Relaxed crystal structures

NiPa2O6 (P321), relaxed in r2SCAN+U:
{"group": "P321", "cell": {"a": 9.038, "c": 5.135}, "sites": [["Ni", "1a", 0, 0, 0], ["Ni", "2d", "1/3", "2/3", 0.4963], ["Pa", "3e", 0.3659, 0, 0], ["Pa", "3f", 0.7012, 0, 0.5], ["O", "6g", 0.1298, 0.9113, 0.7746], ["O", "6g", 0.4239, 0.5388, 0.7267], ["O", "6g", 0.2259, 0.7776, 0.2648]]}

NiTa2O6 (P321), relaxed in r2SCAN+U:
{"group": "P321", "cell": {"a": 8.646, "c": 4.571}, "sites": [["Ni", "1a", 0, 0, 0], ["Ni", "2d", "1/3", "2/3", 0.4951], ["Ta", "3e", 0.3624, 0, 0], ["Ta", "3f", 0.6966, 0, 0.5], ["O", "6g", 0.1204, 0.8897, 0.7643], ["O", "6g", 0.4406, 0.5427, 0.7385], ["O", "6g", 0.2207, 0.7882, 0.2572]]}

NiTa2O6 (P321), relaxed in r2SCANh:
{"group": "P321", "cell": {"a": 8.615, "c": 4.563}, "sites": [["Ni", "1a", 0, 0, 0], ["Ni", "2d", "1/3", "2/3", 0.4954], ["Ta", "3e", 0.3624, 0, 0], ["Ta", "3f", 0.6966, 0, 0.5], ["O", "6g", 0.1203, 0.8897, 0.7648], ["O", "6g", 0.4405, 0.5429, 0.7382], ["O", "6g", 0.221, 0.7881, 0.2576]]}

NiTa2O6 (Pbcn), relaxed in r2SCAN+U:
{"group": "Pbcn", "cell": {"a": 4.645, "b": 16.999, "c": 5.09}, "sites": [["Ni", "4c", 0, 0.3872, 0.25], ["Ta", "4c", 0, 0.0521, 0.25], ["Ta", "4c", 0, 0.7175, 0.25], ["O", "8d", 0.2683, 0.1283, 0.4012], ["O", "8d", 0.2775, 0.4628, 0.425], ["O", "8d", 0.2648, 0.7902, 0.4228]]}
